Relaxed structures from a DFT study of an adlayer of CH on Al-terminated Al3Ti(110)

They can include metastable forms and reference structures, such as a clean host or a free molecule. Learned potentials proposed many of the starting structures, and made any amorphous part.

A slab (Al66C9H9Ti18), relaxed in rev-vdW-DF2 with the first 48 atoms held:
102
Lattice="10.842 0 0 -2.7105 12.9145 0 0 0 22.5" pbc="T T F"
Al 1.355 2.152 6
Al 4.066 2.152 6
Al 6.776 2.152 6
Al 9.487 2.152 6
Al -1.355 6.457 6
Al 1.355 6.457 6
Al 4.066 6.457 6
Al 6.776 6.457 6
Al -1.355 10.762 6
Al 1.355 10.762 6
Al 4.066 10.762 6
Al 6.776 10.762 6
Al 0 0 7.355
Ti 2.711 0 7.355
Al 5.421 0 7.355
Ti 8.132 0 7.355
Ti 0 4.305 7.355
Al 2.71 4.305 7.355
Ti 5.421 4.305 7.355
Al 8.132 4.305 7.355
Al 0 8.61 7.355
Ti 2.711 8.61 7.355
Al 5.421 8.61 7.355
Ti 8.131 8.61 7.355
Al 1.355 2.152 8.71
Al 4.066 2.152 8.71
Al 6.776 2.152 8.71
Al 9.487 2.152 8.71
Al -1.355 6.457 8.71
Al 1.355 6.457 8.71
Al 4.066 6.457 8.71
Al 6.776 6.457 8.71
Al -1.355 10.762 8.71
Al 1.355 10.762 8.71
Al 4.066 10.762 8.71
Al 6.776 10.762 8.71
Ti 0 0 10.066
Al 2.711 0 10.066
Ti 5.421 0 10.066
Al 8.132 0 10.066
Al 0 4.305 10.066
Ti 2.71 4.305 10.066
Al 5.421 4.305 10.066
Ti 8.132 4.305 10.066
Ti 0 8.61 10.066
Al 2.711 8.61 10.066
Ti 5.421 8.61 10.066
Al 8.131 8.61 10.066
Al 6.785 2.11 11.402
Al 1.369 2.186 11.433
Al 4.09 2.17 11.397
Al 6.767 6.429 11.424
Al 9.472 6.441 11.389
Al 1.331 6.502 11.413
Al 4.069 6.499 11.415
Al 4.071 10.763 11.364
Al 9.524 2.123 11.463
Al 6.779 10.734 11.457
Al -1.357 10.762 11.534
Al 1.351 10.78 11.457
Al 8.23 4.234 12.68
Al 2.616 4.461 12.686
Al -0.066 8.641 12.816
Al 5.344 8.637 12.835
Al 2.796 12.807 12.775
Al -2.655 12.874 12.788
Ti 8.193 0.069 12.879
Ti 0.005 4.263 12.872
Ti 5.434 4.287 12.851
Ti 2.651 8.536 12.88
Ti 2.828 0.042 13.137
Ti 8.027 8.583 13.096
Al -1.272 6.473 14.039
Al 4.066 10.733 14.024
Al 6.549 2.008 14.149
Al 3.806 2.414 14.107
Al 1.276 1.991 14.158
Al 9.429 2.254 14.23
Al 7.069 6.144 14.22
Al 1.248 6.328 14.17
Al 4.222 6.532 14.207
Al 1.461 10.511 14.229
Al 6.655 10.995 14.217
C 6.966 4.065 14.277
C 3.882 4.45 14.282
Al -1.353 10.743 14.29
C 4.907 0.881 14.424
C 5.881 7.609 14.497
C 2.619 7.562 14.737
C 8.113 0.947 14.757
C 0.062 3.403 14.783
C 7.962 9.732 14.871
C 0.152 11.78 14.891
H 7.387 4.038 15.302
H 3.463 4.47 15.308
H 4.968 0.296 15.352
H 5.849 8.229 15.404
H 8.074 0.6 15.798
H 0.142 3.749 15.821
H 2.619 7.964 15.759
H 7.853 9.29 15.87
H 0.266 12.181 15.907

A slab (Al66C9H9Ti18), relaxed in rev-vdW-DF2 with the first 48 atoms held:
102
Lattice="10.842 0 0 -2.7105 12.9145 0 0 0 22.5" pbc="T T F"
Al 1.355 2.152 6
Al 4.066 2.152 6
Al 6.776 2.152 6
Al 9.487 2.152 6
Al -1.355 6.457 6
Al 1.355 6.457 6
Al 4.066 6.457 6
Al 6.776 6.457 6
Al -1.355 10.762 6
Al 1.355 10.762 6
Al 4.066 10.762 6
Al 6.776 10.762 6
Al 0 0 7.355
Ti 2.711 0 7.355
Al 5.421 0 7.355
Ti 8.132 0 7.355
Ti 0 4.305 7.355
Al 2.71 4.305 7.355
Ti 5.421 4.305 7.355
Al 8.132 4.305 7.355
Al 0 8.61 7.355
Ti 2.711 8.61 7.355
Al 5.421 8.61 7.355
Ti 8.131 8.61 7.355
Al 1.355 2.152 8.71
Al 4.066 2.152 8.71
Al 6.776 2.152 8.71
Al 9.487 2.152 8.71
Al -1.355 6.457 8.71
Al 1.355 6.457 8.71
Al 4.066 6.457 8.71
Al 6.776 6.457 8.71
Al -1.355 10.762 8.71
Al 1.355 10.762 8.71
Al 4.066 10.762 8.71
Al 6.776 10.762 8.71
Ti 0 0 10.066
Al 2.711 0 10.066
Ti 5.421 0 10.066
Al 8.132 0 10.066
Al 0 4.305 10.066
Ti 2.71 4.305 10.066
Al 5.421 4.305 10.066
Ti 8.132 4.305 10.066
Ti 0 8.61 10.066
Al 2.711 8.61 10.066
Ti 5.421 8.61 10.066
Al 8.131 8.61 10.066
Al 4.08 2.141 11.375
Al 6.772 2.098 11.403
Al 1.343 2.171 11.425
Al 1.337 6.465 11.364
Al 4.057 6.469 11.436
Al 9.473 6.453 11.378
Al 4.08 10.729 11.368
Al 6.784 10.737 11.41
Al 1.36 10.79 11.439
Al 9.502 2.133 11.474
Al 6.757 6.448 11.476
Al -1.358 10.791 11.497
Al 8.189 4.257 12.705
Al 2.568 4.382 12.702
Al -0.158 8.592 12.702
Ti 5.43 4.231 12.841
Ti 2.576 8.575 12.8
Al -2.681 12.844 12.778
Al 2.791 12.756 12.776
Ti 8.185 0.042 12.868
Ti -0.044 4.285 12.916
Ti 8.075 8.631 12.887
Al 5.312 8.424 13.094
Ti 0.084 12.883 13.129
Al 3.777 2.304 14.044
Al 9.45 6.427 14.022
Al 4.096 10.71 14.022
Al 1.242 1.956 14.142
Al 1.271 6.501 14.101
Al 6.66 10.906 14.129
Al 6.519 1.98 14.151
Al 9.394 2.25 14.235
C 6.897 4.058 14.28
C 3.84 4.277 14.258
Al 6.87 6.207 14.311
Al 3.909 6.32 14.255
C 1.107 8.572 14.281
Al 1.559 10.583 14.348
Al -1.419 10.732 14.266
C 4.897 0.813 14.426
C 8.091 0.929 14.742
C 7.941 9.563 14.737
C 0.049 3.358 14.798
C 5.421 7.338 14.863
C 0.086 11.724 14.908
H 7.347 4.045 15.292
H 3.534 4.266 15.326
H 0.627 8.567 15.274
H 4.96 0.243 15.363
H 5.444 8.042 15.704
H 7.825 9.119 15.733
H 8.052 0.559 15.775
H 0.134 3.721 15.83
H 0.155 12.172 15.908

A slab (Al66C9H9Ti18), relaxed in rev-vdW-DF2 with the first 48 atoms held:
102
Lattice="10.842 0 0 -2.7105 12.9145 0 0 0 22.5" pbc="T T F"
Al 1.355 2.152 6
Al 4.066 2.152 6
Al 6.776 2.152 6
Al 9.487 2.152 6
Al -1.355 6.457 6
Al 1.355 6.457 6
Al 4.066 6.457 6
Al 6.776 6.457 6
Al -1.355 10.762 6
Al 1.355 10.762 6
Al 4.066 10.762 6
Al 6.776 10.762 6
Al 0 0 7.355
Ti 2.711 0 7.355
Al 5.421 0 7.355
Ti 8.132 0 7.355
Ti 0 4.305 7.355
Al 2.71 4.305 7.355
Ti 5.421 4.305 7.355
Al 8.132 4.305 7.355
Al 0 8.61 7.355
Ti 2.711 8.61 7.355
Al 5.421 8.61 7.355
Ti 8.131 8.61 7.355
Al 1.355 2.152 8.71
Al 4.066 2.152 8.71
Al 6.776 2.152 8.71
Al 9.487 2.152 8.71
Al -1.355 6.457 8.71
Al 1.355 6.457 8.71
Al 4.066 6.457 8.71
Al 6.776 6.457 8.71
Al -1.355 10.762 8.71
Al 1.355 10.762 8.71
Al 4.066 10.762 8.71
Al 6.776 10.762 8.71
Ti 0 0 10.066
Al 2.711 0 10.066
Ti 5.421 0 10.066
Al 8.132 0 10.066
Al 0 4.305 10.066
Ti 2.71 4.305 10.066
Al 5.421 4.305 10.066
Ti 8.132 4.305 10.066
Ti 0 8.61 10.066
Al 2.711 8.61 10.066
Ti 5.421 8.61 10.066
Al 8.131 8.61 10.066
Al 4.055 2.141 11.419
Al 6.747 2.111 11.377
Al 6.774 6.44 11.392
Al 1.364 6.486 11.445
Al 4.077 6.491 11.417
Al 9.452 6.451 11.42
Al -1.371 10.773 11.44
Al 1.341 10.785 11.426
Al 4.071 10.784 11.418
Al 6.758 10.761 11.427
Al 9.49 2.147 11.456
Al 1.326 2.187 11.464
Al 8.039 4.107 12.745
Ti 5.299 4.318 12.717
Al 0.12 8.655 12.705
Al 0.013 0.042 12.777
Al 2.597 4.293 12.76
Al 5.436 8.716 12.783
Al 2.707 12.911 12.781
Ti 2.754 8.555 12.906
Ti 8.131 8.597 12.902
Ti 5.447 12.854 12.876
Ti -0.005 12.827 12.953
Ti -0.103 4.289 13.157
Al 7.136 6.166 14.017
Al 6.795 2.127 14.089
Al -1.081 6.598 14.114
Al 6.844 10.788 14.125
Al 1.425 2.035 14.2
Al 4.02 2.275 14.168
Al 1.48 6.31 14.179
Al 4.49 6.563 14.159
Al -1.468 10.639 14.244
Al 1.428 10.613 14.171
Al 4.019 10.606 14.168
Al 9.424 1.859 14.263
C 4.1 4.395 14.317
C -1.12 8.576 14.33
C 8.701 5.01 14.437
C 6.181 7.772 14.425
C 5.343 0.915 14.586
C 2.868 7.545 14.743
C 0.002 11.776 14.795
C 5.363 11.854 14.773
C -0.044 3.064 14.907
H 3.594 4.479 15.294
H -0.687 8.693 15.341
H 8.617 4.445 15.375
H 6.095 8.312 15.383
H 5.379 0.263 15.467
H 2.888 7.918 15.778
H 0.047 12.237 15.79
H 5.362 12.276 15.785
H -0.128 3.488 15.916

A slab (Al66C9H9Ti18), relaxed in rev-vdW-DF2 with the first 48 atoms held:
102
Lattice="10.842 0 0 -2.7105 12.9145 0 0 0 22.5" pbc="T T F"
Al 1.355 2.152 6
Al 4.066 2.152 6
Al 6.776 2.152 6
Al 9.487 2.152 6
Al -1.355 6.457 6
Al 1.355 6.457 6
Al 4.066 6.457 6
Al 6.776 6.457 6
Al -1.355 10.762 6
Al 1.355 10.762 6
Al 4.066 10.762 6
Al 6.776 10.762 6
Al 0 0 7.355
Ti 2.711 0 7.355
Al 5.421 0 7.355
Ti 8.132 0 7.355
Ti 0 4.305 7.355
Al 2.71 4.305 7.355
Ti 5.421 4.305 7.355
Al 8.132 4.305 7.355
Al 0 8.61 7.355
Ti 2.711 8.61 7.355
Al 5.421 8.61 7.355
Ti 8.131 8.61 7.355
Al 1.355 2.152 8.71
Al 4.066 2.152 8.71
Al 6.776 2.152 8.71
Al 9.487 2.152 8.71
Al -1.355 6.457 8.71
Al 1.355 6.457 8.71
Al 4.066 6.457 8.71
Al 6.776 6.457 8.71
Al -1.355 10.762 8.71
Al 1.355 10.762 8.71
Al 4.066 10.762 8.71
Al 6.776 10.762 8.71
Ti 0 0 10.066
Al 2.711 0 10.066
Ti 5.421 0 10.066
Al 8.132 0 10.066
Al 0 4.305 10.066
Ti 2.71 4.305 10.066
Al 5.421 4.305 10.066
Ti 8.132 4.305 10.066
Ti 0 8.61 10.066
Al 2.711 8.61 10.066
Ti 5.421 8.61 10.066
Al 8.131 8.61 10.066
Al 6.783 2.146 11.431
Al 9.522 2.132 11.389
Al 1.356 2.155 11.396
Al 9.477 6.43 11.425
Al 4.07 6.513 11.411
Al 6.752 6.463 11.355
Al -1.372 10.758 11.425
Al 1.34 10.78 11.409
Al 4.061 10.799 11.405
Al 6.751 10.759 11.426
Al 4.057 2.172 11.457
Al 1.355 6.464 11.48
Al 8.282 4.156 12.723
Al 2.654 4.314 12.711
Al 0.088 8.654 12.685
Al 5.402 8.757 12.741
Al 0.011 0.059 12.795
Ti 0.048 4.363 12.9
Ti 5.405 4.368 12.852
Ti 2.724 8.571 12.891
Ti -0.044 12.83 12.897
Ti 5.463 12.909 12.88
Al 5.396 0.271 12.971
Ti 8.093 8.562 12.959
Al 7.041 6.266 13.989
Al 1.343 2.127 14.062
Al 9.587 2.099 14.079
Al 1.42 10.66 14.122
Al 3.987 10.684 14.12
Al 6.85 10.834 14.108
Al -1.271 6.601 14.166
Al 4.38 6.653 14.164
Al -1.445 10.64 14.231
Al 6.962 2.219 14.295
Al 3.921 2.373 14.334
C 6.99 4.275 14.266
C 3.938 4.546 14.293
Al 1.516 6.306 14.254
C -1.068 8.608 14.33
C 6.042 7.846 14.435
C 0.013 11.845 14.741
C 5.349 11.896 14.749
C 5.392 1.222 14.812
C -0.029 5.248 14.803
C 2.778 7.677 14.763
H 7.288 4.333 15.335
H 3.509 4.557 15.313
H -0.614 8.635 15.336
H 5.961 8.401 15.382
H 5.37 0.477 15.619
H 0.057 12.315 15.732
H -0.105 4.853 15.823
H 2.812 8.031 15.803
H 5.339 12.343 15.75

A slab (Al66C12H12Ti18), relaxed in rev-vdW-DF2 with the first 48 atoms held:
108
Lattice="10.842 0 0 -2.7105 12.9145 0 0 0 22.5" pbc="T T F"
Al 1.355 2.152 6
Al 4.066 2.152 6
Al 6.776 2.152 6
Al 9.487 2.152 6
Al -1.355 6.457 6
Al 1.355 6.457 6
Al 4.066 6.457 6
Al 6.776 6.457 6
Al -1.355 10.762 6
Al 1.355 10.762 6
Al 4.066 10.762 6
Al 6.776 10.762 6
Al 0 0 7.355
Ti 2.711 0 7.355
Al 5.421 0 7.355
Ti 8.132 0 7.355
Ti 0 4.305 7.355
Al 2.71 4.305 7.355
Ti 5.421 4.305 7.355
Al 8.132 4.305 7.355
Al 0 8.61 7.355
Ti 2.711 8.61 7.355
Al 5.421 8.61 7.355
Ti 8.131 8.61 7.355
Al 1.355 2.152 8.71
Al 4.066 2.152 8.71
Al 6.776 2.152 8.71
Al 9.487 2.152 8.71
Al -1.355 6.457 8.71
Al 1.355 6.457 8.71
Al 4.066 6.457 8.71
Al 6.776 6.457 8.71
Al -1.355 10.762 8.71
Al 1.355 10.762 8.71
Al 4.066 10.762 8.71
Al 6.776 10.762 8.71
Ti 0 0 10.066
Al 2.711 0 10.066
Ti 5.421 0 10.066
Al 8.132 0 10.066
Al 0 4.305 10.066
Ti 2.71 4.305 10.066
Al 5.421 4.305 10.066
Ti 8.132 4.305 10.066
Ti 0 8.61 10.066
Al 2.711 8.61 10.066
Ti 5.421 8.61 10.066
Al 8.131 8.61 10.066
Al 6.758 2.099 11.399
Al 9.559 2.086 11.432
Al 1.392 2.188 11.416
Al 4.08 2.2 11.415
Al 1.304 6.489 11.423
Al 4.086 6.518 11.41
Al 6.792 6.457 11.377
Al 4.043 10.77 11.41
Al 6.805 10.75 11.426
Al -1.358 10.734 11.513
Al 1.347 10.774 11.499
Al 9.459 6.339 11.554
Al 8.172 4.016 12.632
Ti 0.07 4.21 12.656
Al 2.696 4.53 12.74
Al 5.373 8.723 12.699
Al -2.649 12.844 12.706
Al 2.694 12.825 12.712
Ti 8.172 0.049 12.85
Ti 5.467 4.345 12.811
Al -0.091 8.57 12.934
Ti 2.675 8.582 13.096
Ti 8.059 8.644 13.052
Ti 2.734 0.187 13.656
Al 6.964 6.396 13.977
Al 6.555 1.925 14.104
Al 4.011 2.514 14.129
Al 0.976 6.453 14.096
Al 4.157 11.017 14.126
Al 1.461 2.607 14.221
Al 4.292 6.563 14.181
Al 1.357 10.633 14.246
Al 6.729 11.053 14.166
Al 9.796 1.98 14.272
C 4.101 4.51 14.343
Al -1.326 10.654 14.289
C 0.673 0.809 14.414
C 7.505 4.614 14.412
C 5.845 7.854 14.436
C 4.849 0.796 14.455
Al 9.385 5.426 14.455
C -0.86 7.306 14.479
C -0.135 3.84 14.722
C 8.159 1.054 14.758
C 2.578 7.244 14.785
C 2.947 9.788 14.904
C 7.937 9.779 14.89
C 0.039 11.744 15.132
H 0.514 0.241 15.344
H 3.609 4.607 15.327
H 5.763 8.46 15.345
H 5.048 0.242 15.384
H 7.353 4.066 15.352
H -0.848 7.907 15.409
H 8.114 0.639 15.776
H 0.017 3.9 15.819
H 2.579 7.521 15.85
H 7.835 9.322 15.881
H 2.983 9.481 15.955
H 0.069 11.868 16.224

A slab (Al66C12H12Ti18), relaxed in rev-vdW-DF2 with the first 48 atoms held:
108
Lattice="10.842 0 0 -2.7105 12.9145 0 0 0 22.5" pbc="T T F"
Al 1.355 2.152 6
Al 4.066 2.152 6
Al 6.776 2.152 6
Al 9.487 2.152 6
Al -1.355 6.457 6
Al 1.355 6.457 6
Al 4.066 6.457 6
Al 6.776 6.457 6
Al -1.355 10.762 6
Al 1.355 10.762 6
Al 4.066 10.762 6
Al 6.776 10.762 6
Al 0 0 7.355
Ti 2.711 0 7.355
Al 5.421 0 7.355
Ti 8.132 0 7.355
Ti 0 4.305 7.355
Al 2.71 4.305 7.355
Ti 5.421 4.305 7.355
Al 8.132 4.305 7.355
Al 0 8.61 7.355
Ti 2.711 8.61 7.355
Al 5.421 8.61 7.355
Ti 8.131 8.61 7.355
Al 1.355 2.152 8.71
Al 4.066 2.152 8.71
Al 6.776 2.152 8.71
Al 9.487 2.152 8.71
Al -1.355 6.457 8.71
Al 1.355 6.457 8.71
Al 4.066 6.457 8.71
Al 6.776 6.457 8.71
Al -1.355 10.762 8.71
Al 1.355 10.762 8.71
Al 4.066 10.762 8.71
Al 6.776 10.762 8.71
Ti 0 0 10.066
Al 2.711 0 10.066
Ti 5.421 0 10.066
Al 8.132 0 10.066
Al 0 4.305 10.066
Ti 2.71 4.305 10.066
Al 5.421 4.305 10.066
Ti 8.132 4.305 10.066
Ti 0 8.61 10.066
Al 2.711 8.61 10.066
Ti 5.421 8.61 10.066
Al 8.131 8.61 10.066
Al 6.793 2.157 11.345
Al 1.349 2.176 11.449
Al 4.047 2.17 11.381
Al 9.533 2.15 11.432
Al 1.316 6.413 11.429
Al 6.732 6.401 11.368
Al 4.032 6.495 11.443
Al 4.04 10.83 11.364
Al 9.416 6.472 11.498
Al 6.682 10.725 11.524
Al -1.433 10.822 11.557
Al 1.371 10.784 11.562
Al 5.254 0.188 12.625
Ti 8.102 0.154 12.646
Al -0.157 8.669 12.565
Al 2.605 4.274 12.737
Al 0.089 0.126 12.785
Al 8.145 4.139 12.79
Ti 5.371 4.205 12.778
Ti 7.859 8.51 12.758
Al 5.223 8.722 12.907
Ti 2.568 8.462 12.985
Ti -0.084 4.224 13.077
Ti 0.058 12.651 13.735
Al 7.185 6.047 14.003
Al 8.035 10.717 14.025
Al 6.823 1.986 14.132
C 3.777 12.696 14.14
Al 1.354 2.143 14.206
C 4.034 4.346 14.246
Al 1.267 6.305 14.184
Al 4.553 6.415 14.19
Al 2.415 11.008 14.247
Al 5.209 11.167 14.183
Al 9.375 1.835 14.257
C 6.196 7.649 14.303
C 0.521 8.258 14.345
C 3.931 9.663 14.332
Al 4.319 2.305 14.356
C 9.057 5.415 14.399
C 6.892 12.314 14.365
Al -1.302 7.343 14.545
C -0.172 3.114 14.872
C 2.902 6.995 14.894
H 1.347 8.502 15.037
C 2.862 1.288 15.072
C 8.618 9.117 15.071
Al -0.407 9.849 15.125
H 6.27 0.03 15.209
H 3.466 4.429 15.185
C 0.743 11.366 15.248
H 9.001 4.798 15.312
H 6.21 8.175 15.269
H 4.071 9.089 15.26
H 7.133 12.732 15.37
H 2.823 7.602 15.81
H -0.254 3.536 15.883
H 7.902 9.049 15.906
H 2.748 1.126 16.154
H 0.8 11.906 16.203

A slab (Al66C12H12Ti18), relaxed in rev-vdW-DF2 with the first 48 atoms held:
108
Lattice="10.842 0 0 -2.7105 12.9145 0 0 0 22.5" pbc="T T F"
Al 1.355 2.152 6
Al 4.066 2.152 6
Al 6.776 2.152 6
Al 9.487 2.152 6
Al -1.355 6.457 6
Al 1.355 6.457 6
Al 4.066 6.457 6
Al 6.776 6.457 6
Al -1.355 10.762 6
Al 1.355 10.762 6
Al 4.066 10.762 6
Al 6.776 10.762 6
Al 0 0 7.355
Ti 2.711 0 7.355
Al 5.421 0 7.355
Ti 8.132 0 7.355
Ti 0 4.305 7.355
Al 2.71 4.305 7.355
Ti 5.421 4.305 7.355
Al 8.132 4.305 7.355
Al 0 8.61 7.355
Ti 2.711 8.61 7.355
Al 5.421 8.61 7.355
Ti 8.131 8.61 7.355
Al 1.355 2.152 8.71
Al 4.066 2.152 8.71
Al 6.776 2.152 8.71
Al 9.487 2.152 8.71
Al -1.355 6.457 8.71
Al 1.355 6.457 8.71
Al 4.066 6.457 8.71
Al 6.776 6.457 8.71
Al -1.355 10.762 8.71
Al 1.355 10.762 8.71
Al 4.066 10.762 8.71
Al 6.776 10.762 8.71
Ti 0 0 10.066
Al 2.711 0 10.066
Ti 5.421 0 10.066
Al 8.132 0 10.066
Al 0 4.305 10.066
Ti 2.71 4.305 10.066
Al 5.421 4.305 10.066
Ti 8.132 4.305 10.066
Ti 0 8.61 10.066
Al 2.711 8.61 10.066
Ti 5.421 8.61 10.066
Al 8.131 8.61 10.066
Al 9.435 2.134 11.404
Al 6.724 2.21 11.41
Al 4.06 6.462 11.425
Al 1.364 10.77 11.448
Al 4.004 2.101 11.46
Al 1.296 2.208 11.476
Al 1.323 6.428 11.455
Al -1.357 6.482 11.468
Al 6.72 6.532 11.475
Al 4.075 10.73 11.474
Al 6.764 10.749 11.457
Al -1.371 10.794 11.46
Al 8.013 4.458 12.645
Al -0.045 8.739 12.643
Al 5.432 0.085 12.704
Al 2.658 4.31 12.713
Ti -0.047 12.873 12.719
Al -0.01 0.074 12.79
Ti -0.203 4.328 12.763
Al 5.438 8.622 12.801
Ti 5.282 4.368 12.855
Ti 5.343 12.88 12.86
Ti 2.619 8.597 13.188
Ti 8.154 8.584 13.278
Al 9.553 1.938 14.081
Al 6.957 2.477 14.074
Al 4.181 6.594 14.144
Al -0.861 6.55 14.208
Al 4.241 10.701 14.213
Al 6.892 10.805 14.177
Al 1.519 11.062 14.193
Al 4.021 1.573 14.347
C 8.638 3.62 14.348
Al 6.862 6.379 14.255
C 0.656 7.97 14.3
Al -1.248 11.212 14.255
Al 1.326 2.87 14.434
C 3.252 3.347 14.439
C 5.896 0.947 14.534
Al 1.695 6.312 14.489
C 0.433 1.15 14.569
C 0.365 4.85 14.744
C 5.558 12.073 14.745
C 5.446 5.195 14.751
C 0.281 12.484 14.759
C 8.372 7.309 14.944
C 2.743 9.788 14.953
C 8.422 9.922 14.963
H 0.438 8.561 15.206
H 3.44 4.001 15.299
H 8.646 4.21 15.275
H 6.075 0.298 15.4
H 0.482 0.487 15.448
H -0.047 4.668 15.757
H 5.263 4.837 15.773
H 5.419 12.406 15.783
H 0.136 12.653 15.84
H 8.336 7.573 16.01
H 2.574 9.492 15.996
H 8.366 9.655 16.025

A slab (Al66C12H12Ti18), relaxed in rev-vdW-DF2 with the first 48 atoms held:
108
Lattice="10.842 0 0 -2.7105 12.9145 0 0 0 22.5" pbc="T T F"
Al 1.355 2.152 6
Al 4.066 2.152 6
Al 6.776 2.152 6
Al 9.487 2.152 6
Al -1.355 6.457 6
Al 1.355 6.457 6
Al 4.066 6.457 6
Al 6.776 6.457 6
Al -1.355 10.762 6
Al 1.355 10.762 6
Al 4.066 10.762 6
Al 6.776 10.762 6
Al 0 0 7.355
Ti 2.711 0 7.355
Al 5.421 0 7.355
Ti 8.132 0 7.355
Ti 0 4.305 7.355
Al 2.71 4.305 7.355
Ti 5.421 4.305 7.355
Al 8.132 4.305 7.355
Al 0 8.61 7.355
Ti 2.711 8.61 7.355
Al 5.421 8.61 7.355
Ti 8.131 8.61 7.355
Al 1.355 2.152 8.71
Al 4.066 2.152 8.71
Al 6.776 2.152 8.71
Al 9.487 2.152 8.71
Al -1.355 6.457 8.71
Al 1.355 6.457 8.71
Al 4.066 6.457 8.71
Al 6.776 6.457 8.71
Al -1.355 10.762 8.71
Al 1.355 10.762 8.71
Al 4.066 10.762 8.71
Al 6.776 10.762 8.71
Ti 0 0 10.066
Al 2.711 0 10.066
Ti 5.421 0 10.066
Al 8.132 0 10.066
Al 0 4.305 10.066
Ti 2.71 4.305 10.066
Al 5.421 4.305 10.066
Ti 8.132 4.305 10.066
Ti 0 8.61 10.066
Al 2.711 8.61 10.066
Ti 5.421 8.61 10.066
Al 8.131 8.61 10.066
Al 6.754 2.106 11.417
Al 9.502 2.102 11.447
Al 1.349 2.176 11.43
Al 4.069 2.189 11.393
Al 9.479 6.391 11.447
Al 1.341 6.466 11.449
Al 4.091 6.477 11.405
Al 6.788 6.476 11.428
Al 6.805 10.773 11.43
Al 1.369 10.74 11.459
Al -1.349 10.755 11.482
Al 4.062 10.78 11.455
Al 8.07 4.102 12.735
Ti -0.02 4.281 12.668
Al 2.654 4.415 12.657
Al 5.463 8.699 12.675
Al 2.617 12.813 12.712
Ti 5.413 4.369 12.824
Al 0.059 8.529 12.845
Al 8.139 12.833 12.751
Ti 8.242 8.594 12.851
Ti 2.806 8.627 12.963
Ti 5.411 12.883 13.111
Ti 2.608 0.213 13.776
Al 6.451 2.012 14.081
Al 9.74 2.144 14.14
Al 3.942 2.481 14.08
Al 6.547 6.76 14.099
Al 9.177 5.945 14.188
Al 1.049 6.302 14.215
Al -1.423 10.578 14.233
Al 1.247 10.684 14.211
Al 6.756 10.716 14.152
Al 3.972 10.802 14.175
Al 1.395 2.667 14.267
C 3.938 4.46 14.343
Al 3.647 6.428 14.27
C 7.36 5.035 14.413
C 4.931 7.851 14.437
C 4.788 0.769 14.459
C 0.533 0.913 14.46
C -0.535 7.487 14.524
C -0.048 4.257 14.644
C 8.103 1.505 14.85
C 7.965 9.339 14.764
C 2.649 9.569 14.837
C 5.397 11.832 14.92
C -0.144 11.665 15.175
H 7.317 4.42 15.325
H 4.971 8.499 15.323
H 5.013 0.249 15.402
H 0.31 0.354 15.381
H 3.57 4.392 15.389
H -0.541 8.123 15.421
H -0.171 4.284 15.742
H 8.035 9.034 15.818
H 8.098 1.163 15.894
H 2.789 9.188 15.856
H 5.431 12.032 15.998
H -0.063 11.711 16.271

A slab (Al66C13H13Ti18), relaxed in rev-vdW-DF2 with the first 48 atoms held:
110
Lattice="10.842 0 0 -2.7105 12.9145 0 0 0 22.5" pbc="T T F"
Al 1.355 2.152 6
Al 4.066 2.152 6
Al 6.776 2.152 6
Al 9.487 2.152 6
Al -1.355 6.457 6
Al 1.355 6.457 6
Al 4.066 6.457 6
Al 6.776 6.457 6
Al -1.355 10.762 6
Al 1.355 10.762 6
Al 4.066 10.762 6
Al 6.776 10.762 6
Al 0 0 7.355
Ti 2.711 0 7.355
Al 5.421 0 7.355
Ti 8.132 0 7.355
Ti 0 4.305 7.355
Al 2.71 4.305 7.355
Ti 5.421 4.305 7.355
Al 8.132 4.305 7.355
Al 0 8.61 7.355
Ti 2.711 8.61 7.355
Al 5.421 8.61 7.355
Ti 8.131 8.61 7.355
Al 1.355 2.152 8.71
Al 4.066 2.152 8.71
Al 6.776 2.152 8.71
Al 9.487 2.152 8.71
Al -1.355 6.457 8.71
Al 1.355 6.457 8.71
Al 4.066 6.457 8.71
Al 6.776 6.457 8.71
Al -1.355 10.762 8.71
Al 1.355 10.762 8.71
Al 4.066 10.762 8.71
Al 6.776 10.762 8.71
Ti 0 0 10.066
Al 2.711 0 10.066
Ti 5.421 0 10.066
Al 8.132 0 10.066
Al 0 4.305 10.066
Ti 2.71 4.305 10.066
Al 5.421 4.305 10.066
Ti 8.132 4.305 10.066
Ti 0 8.61 10.066
Al 2.711 8.61 10.066
Ti 5.421 8.61 10.066
Al 8.131 8.61 10.066
Al 6.799 2.192 11.38
Al 4.069 6.415 11.396
Al 6.808 6.401 11.4
Al -1.359 6.48 11.381
Al 1.382 6.471 11.429
Al 6.833 10.762 11.382
Al 1.375 2.112 11.456
Al 4.118 2.124 11.455
Al 9.518 2.105 11.462
Al 4.138 10.624 11.483
Al 1.452 10.81 11.544
Al -1.325 10.872 11.479
Al 0.071 8.691 12.593
Al 3.365 12.785 12.597
Al 2.757 4.142 12.692
Al 8.251 4.175 12.734
Ti 2.737 8.529 12.653
Al 5.377 8.474 12.759
Ti 8.129 8.583 12.808
Ti 5.517 4.292 12.861
Al 8.076 12.889 12.874
Ti 0.112 4.504 13.67
Al 3.86 6.248 14.037
Ti 0.696 12.753 13.988
Al 7.063 6.259 14.134
Al -1.164 6.781 14.06
Al 1.366 1.991 14.177
Al 6.765 2.069 14.19
Al 9.579 2.064 14.23
C 5.397 0.495 14.322
Al 1.379 6.884 14.31
Al -1.466 10.868 14.266
Al 4.322 2.395 14.372
C 2.188 5.089 14.382
C 6.71 8.329 14.355
C -1.046 8.819 14.353
Al 3.758 10.03 14.385
C 8.748 5.131 14.462
C 7.629 11.751 14.638
Ti 5.519 12.503 14.562
C 5.429 5.347 14.709
Al 0.922 9.67 14.817
C 2.448 8.472 15.005
C 0.088 3.174 15.101
H 5.986 7.945 15.107
C 2.872 1.403 15.191
Al 6.671 10.115 15.179
H 5.553 0.073 15.332
H 2.389 4.53 15.309
C 0.186 11.375 15.318
C 8.175 1.371 15.394
H 8.607 4.583 15.404
H -1.207 8.646 15.442
H 7.838 12.424 15.502
H 5.436 4.97 15.742
C 4.928 10.895 15.662
H 3 8.255 15.937
H 0.073 3.21 16.201
H 2.79 1.288 16.281
H 8.197 1.702 16.443
H 0.073 11.662 16.374
H 4.584 10.964 16.705
